Relaxed structures: Sc5Sb4Te

In Sc5Sb4Te, every Te atom was replaced by S or Se. Each began in the structure of Sc5Sb4Te, and the atoms and the lattice relaxed within its symmetry.

Sc5Sb4Te (I4/m), relaxed in r2SCAN (our DFT code):
{"group": "I4/m", "cell": {"a": 9.299, "c": 5.883}, "sites": [["Sb", "8h", 0.1018, 0.7014, 0], ["Sc", "2a", 0, 0, 0], ["Sc", "8h", 0.1016, 0.6939, 0.5], ["Te", "2b", 0, 0, 0.5]]}

Sc5Sb4Te (I4/m), relaxed in PBEsol (our DFT code):
{"group": "I4/m", "cell": {"a": 9.174, "c": 5.806}, "sites": [["Sb", "8h", 0.1016, 0.7013, 0], ["Sc", "2a", 0, 0, 0], ["Sc", "8h", 0.101, 0.6952, 0.5], ["Te", "2b", 0, 0, 0.5]]}

Sc5Sb4Te (I4/m), relaxed in AM05 (VASP):
{"group": "I4/m", "cell": {"a": 9.181, "c": 5.811}, "sites": [["Sb", "8h", 0.1016, 0.7013, 0], ["Sc", "2a", 0, 0, 0], ["Sc", "8h", 0.101, 0.6953, 0.5], ["Te", "2b", 0, 0, 0.5]]}

Sc5Sb4Te (I4/m), relaxed in SOGGA (VASP):
{"group": "I4/m", "cell": {"a": 9.149, "c": 5.791}, "sites": [["Sb", "8h", 0.1015, 0.7013, 0], ["Sc", "2a", 0, 0, 0], ["Sc", "8h", 0.1008, 0.6956, 0.5], ["Te", "2b", 0, 0, 0.5]]}

Sc5Sb4Te (I4/m), relaxed in HSE06 (our DFT code):
{"group": "I4/m", "cell": {"a": 9.268, "c": 5.864}, "sites": [["Sb", "8h", 0.1021, 0.7018, 0], ["Sc", "2a", 0, 0, 0], ["Sc", "8h", 0.1013, 0.6937, 0.5], ["Te", "2b", 0, 0, 0.5]]}

Sc5Sb4Te (I4/m), relaxed in HSEsol (our DFT code):
{"group": "I4/m", "cell": {"a": 9.18, "c": 5.809}, "sites": [["Sb", "8h", 0.1019, 0.7017, 0], ["Sc", "2a", 0, 0, 0], ["Sc", "8h", 0.1011, 0.6943, 0.5], ["Te", "2b", 0, 0, 0.5]]}

Sc5Sb4Te (I4/m), relaxed in WC (SIESTA):
{"group": "I4/m", "cell": {"a": 9.201, "c": 5.823}, "sites": [["Sb", "8h", 0.1018, 0.7015, 0], ["Sc", "2a", 0, 0, 0], ["Sc", "8h", 0.101, 0.6946, 0.5], ["Te", "2b", 0, 0, 0.5]]}

Sc5Sb4S (I4/m), relaxed in PBEsol (our DFT code):
{"group": "I4/m", "cell": {"a": 8.957, "c": 5.719}, "sites": [["S", "2b", 0, 0, 0.5], ["Sb", "8h", 0.092, 0.6954, 0], ["Sc", "2a", 0, 0, 0], ["Sc", "8h", 0.0998, 0.7199, 0.5]]}

Sc5Sb4S (I4/m), relaxed in SOGGA (VASP):
{"group": "I4/m", "cell": {"a": 8.933, "c": 5.702}, "sites": [["S", "2b", 0, 0, 0.5], ["Sb", "8h", 0.0911, 0.6943, 0], ["Sc", "2a", 0, 0, 0], ["Sc", "8h", 0.1004, 0.7212, 0.5]]}

Sc5Sb4S (I4/m), relaxed in HSE06 (our DFT code):
{"group": "I4/m", "cell": {"a": 9.051, "c": 5.78}, "sites": [["S", "2b", 0, 0, 0.5], ["Sb", "8h", 0.0935, 0.6972, 0], ["Sc", "2a", 0, 0, 0], ["Sc", "8h", 0.0991, 0.7169, 0.5]]}

Sc5Sb4S (I4/m), relaxed in HSEsol (our DFT code):
{"group": "I4/m", "cell": {"a": 8.967, "c": 5.726}, "sites": [["S", "2b", 0, 0, 0.5], ["Sb", "8h", 0.0932, 0.6969, 0], ["Sc", "2a", 0, 0, 0], ["Sc", "8h", 0.0992, 0.7174, 0.5]]}

Sc5Sb4S (I4/m), relaxed in WC (SIESTA):
{"group": "I4/m", "cell": {"a": 8.987, "c": 5.734}, "sites": [["S", "2b", 0, 0, 0.5], ["Sb", "8h", 0.0916, 0.6951, 0], ["Sc", "2a", 0, 0, 0], ["Sc", "8h", 0.1002, 0.7209, 0.5]]}

Sc5Sb4Se (I4/m), relaxed in AM05 (VASP):
{"group": "I4/m", "cell": {"a": 9.048, "c": 5.75}, "sites": [["Sb", "8h", 0.0955, 0.6976, 0], ["Sc", "2a", 0, 0, 0], ["Sc", "8h", 0.1005, 0.7104, 0.5], ["Se", "2b", 0, 0, 0.5]]}

Sc5Sb4Se (I4/m), relaxed in SOGGA (VASP):
{"group": "I4/m", "cell": {"a": 9.017, "c": 5.73}, "sites": [["Sb", "8h", 0.0951, 0.6972, 0], ["Sc", "2a", 0, 0, 0], ["Sc", "8h", 0.1006, 0.711, 0.5], ["Se", "2b", 0, 0, 0.5]]}

Sc5Sb4Se (I4/m), relaxed in HSE06 (our DFT code):
{"group": "I4/m", "cell": {"a": 9.136, "c": 5.804}, "sites": [["Sb", "8h", 0.0968, 0.6992, 0], ["Sc", "2a", 0, 0, 0], ["Sc", "8h", 0.1, 0.7077, 0.5], ["Se", "2b", 0, 0, 0.5]]}

Sc5Sb4Se (I4/m), relaxed in HSEsol (our DFT code):
{"group": "I4/m", "cell": {"a": 9.049, "c": 5.749}, "sites": [["Sb", "8h", 0.0965, 0.6989, 0], ["Sc", "2a", 0, 0, 0], ["Sc", "8h", 0.1, 0.7083, 0.5], ["Se", "2b", 0, 0, 0.5]]}

Sc5Sb4Se (I4/m), relaxed in WC (SIESTA):
{"group": "I4/m", "cell": {"a": 9.07, "c": 5.761}, "sites": [["Sb", "8h", 0.0957, 0.6979, 0], ["Sc", "2a", 0, 0, 0], ["Sc", "8h", 0.1006, 0.7101, 0.5], ["Se", "2b", 0, 0, 0.5]]}

Sc5Sb4Se (I4/m), held on the lattice of Sc5Sb4Te, relaxed in r2SCAN (our DFT code):
{"group": "I4/m", "cell": {"a": 9.3, "c": 5.884}, "sites": [["Sb", "8h", 0.0974, 0.6997, 0], ["Sc", "2a", 0, 0, 0], ["Sc", "8h", 0.1, 0.7062, 0.5], ["Se", "2b", 0, 0, 0.5]]}

Sc5Sb4Se (I4/m), held on the lattice of Sc5Sb4Te, relaxed in PBEsol (our DFT code):
{"group": "I4/m", "cell": {"a": 9.174, "c": 5.806}, "sites": [["Sb", "8h", 0.0963, 0.6985, 0], ["Sc", "2a", 0, 0, 0], ["Sc", "8h", 0.1002, 0.709, 0.5], ["Se", "2b", 0, 0, 0.5]]}

Sc5Sb4Se (I4/m), held on the lattice of Sc5Sb4Te, relaxed in SOGGA (VASP):
{"group": "I4/m", "cell": {"a": 9.149, "c": 5.791}, "sites": [["Sb", "8h", 0.0957, 0.6979, 0], ["Sc", "2a", 0, 0, 0], ["Sc", "8h", 0.1004, 0.71, 0.5], ["Se", "2b", 0, 0, 0.5]]}

Sc5Sb4Se (I4/m), held on the lattice of Sc5Sb4Te, relaxed in HSE06 (our DFT code):
{"group": "I4/m", "cell": {"a": 9.268, "c": 5.864}, "sites": [["Sb", "8h", 0.0973, 0.6997, 0], ["Sc", "2a", 0, 0, 0], ["Sc", "8h", 0.1, 0.7065, 0.5], ["Se", "2b", 0, 0, 0.5]]}

Sc5Sb4Se (I4/m), held on the lattice of Sc5Sb4Te, relaxed in HSEsol (our DFT code):
{"group": "I4/m", "cell": {"a": 9.18, "c": 5.809}, "sites": [["Sb", "8h", 0.0971, 0.6995, 0], ["Sc", "2a", 0, 0, 0], ["Sc", "8h", 0.0999, 0.7071, 0.5], ["Se", "2b", 0, 0, 0.5]]}

Sc5Sb4Se (I4/m), held on the lattice of Sc5Sb4Te, relaxed in WC (SIESTA):
{"group": "I4/m", "cell": {"a": 9.201, "c": 5.823}, "sites": [["Sb", "8h", 0.0961, 0.6984, 0], ["Sc", "2a", 0, 0, 0], ["Sc", "8h", 0.1004, 0.7093, 0.5], ["Se", "2b", 0, 0, 0.5]]}
